Relaxed structures: In5P3S3

In In5P3S3, a fraction x of the In atoms was replaced by Tl. Every composition used one cell of 11 atoms with 5 of these sites, and the atoms and the lattice relaxed.

In5P3S3 (Pmm2), relaxed in r2SCAN (our DFT code):
{"group": "Pmm2", "cell": {"a": 4.104, "b": 12.274, "c": 5.845}, "sites": [["In", "1a", 0, 0, 0.9998], ["In", "2g", 0, 0.344, 0.011], ["In", "2h", 0.5, 0.1708, 0.5046], ["P", "1c", 0.5, 0, 0.2561], ["P", "2g", 0, 0.1732, 0.7593], ["S", "1b", 0, 0.5, 0.7633], ["S", "2h", 0.5, 0.3413, 0.2695]]}

In5P3S3 (Pmm2), relaxed in MS1 (VASP):
{"group": "Pmm2", "cell": {"a": 4.132, "b": 12.355, "c": 5.872}, "sites": [["In", "1a", 0, 0, 0.9984], ["In", "2g", 0, 0.3436, 0.0132], ["In", "2h", 0.5, 0.1704, 0.5032], ["P", "1c", 0.5, 0, 0.2543], ["P", "2g", 0, 0.1734, 0.7583], ["S", "1b", 0, 0.5, 0.7688], ["S", "2h", 0.5, 0.3398, 0.2685]]}

Tl2In3P3S3 (Pm), relaxed in PBEsol (our DFT code):
{"group": "Pm", "cell": {"a": 5.84, "b": 4.115, "c": 12.305, "beta": 90.33}, "sites": [["In", "1a", 0.0204, 0, 0.3465], ["In", "1a", 0.9991, 0, 0.0005], ["In", "1b", 0.4972, 0.5, 0.8275], ["P", "1a", 0.7505, 0, 0.8308], ["P", "1a", 0.7718, 0, 0.1749], ["P", "1b", 0.2512, 0.5, 0.9974], ["S", "1a", 0.7544, 0, 0.4946], ["S", "1b", 0.2752, 0.5, 0.347], ["S", "1b", 0.2786, 0.5, 0.6543], ["Tl", "1a", 0.0001, 0, 0.6576], ["Tl", "1b", 0.5095, 0.5, 0.169]]}

Tl3In2P3S3 (Pmm2), relaxed in PBEsol (our DFT code):
{"group": "Pmm2", "cell": {"a": 4.139, "b": 12.432, "c": 5.837}, "sites": [["In", "2h", 0.5, 0.1716, 0.5014], ["P", "1c", 0.5, 0, 0.2636], ["P", "2g", 0, 0.1717, 0.7523], ["S", "1b", 0, 0.5, 0.7536], ["S", "2h", 0.5, 0.3433, 0.2837], ["Tl", "1a", 0, 0, 0.0007], ["Tl", "2g", 0, 0.342, 0.0076]]}

Tl3In2P3S3 (Pmm2), relaxed in MS1 (VASP):
{"group": "Pmm2", "cell": {"a": 4.187, "b": 12.578, "c": 5.92}, "sites": [["In", "2h", 0.5, 0.1694, 0.5043], ["P", "1c", 0.5, 0, 0.2627], ["P", "2g", 0, 0.1704, 0.7526], ["S", "1b", 0, 0.5, 0.7638], ["S", "2h", 0.5, 0.3367, 0.277], ["Tl", "1a", 0, 0, 0.0028], ["Tl", "2g", 0, 0.3404, 0.0055]]}

Tl4InP3S3 (Pmm2), relaxed in PBEsol (our DFT code):
{"group": "Pmm2", "cell": {"a": 4.155, "b": 12.419, "c": 5.87}, "sites": [["In", "1a", 0, 0, 0.9991], ["P", "1c", 0.5, 0, 0.2466], ["P", "2g", 0, 0.1707, 0.7627], ["S", "1b", 0, 0.5, 0.7487], ["S", "2h", 0.5, 0.3487, 0.2813], ["Tl", "2g", 0, 0.3442, 0.01], ["Tl", "2h", 0.5, 0.1703, 0.5028]]}

Tl5P3S3 (Pmm2), relaxed in PBEsol (our DFT code):
{"group": "Pmm2", "cell": {"a": 4.173, "b": 12.49, "c": 5.912}, "sites": [["P", "1c", 0.5, 0, 0.2558], ["P", "2g", 0, 0.1733, 0.7603], ["S", "1b", 0, 0.5, 0.7516], ["S", "2h", 0.5, 0.3475, 0.2777], ["Tl", "1a", 0, 0, 0.9985], ["Tl", "2g", 0, 0.3448, 0.0097], ["Tl", "2h", 0.5, 0.1715, 0.5034]]}

Tl5P3S3 (Pmm2), relaxed in MS1 (VASP):
{"group": "Pmm2", "cell": {"a": 4.212, "b": 12.643, "c": 6.0}, "sites": [["P", "1c", 0.5, 0, 0.2548], ["P", "2g", 0, 0.172, 0.7597], ["S", "1b", 0, 0.5, 0.7632], ["S", "2h", 0.5, 0.3401, 0.2717], ["Tl", "1a", 0, 0, 0.9995], ["Tl", "2g", 0, 0.3432, 0.0083], ["Tl", "2h", 0.5, 0.1686, 0.5055]]}
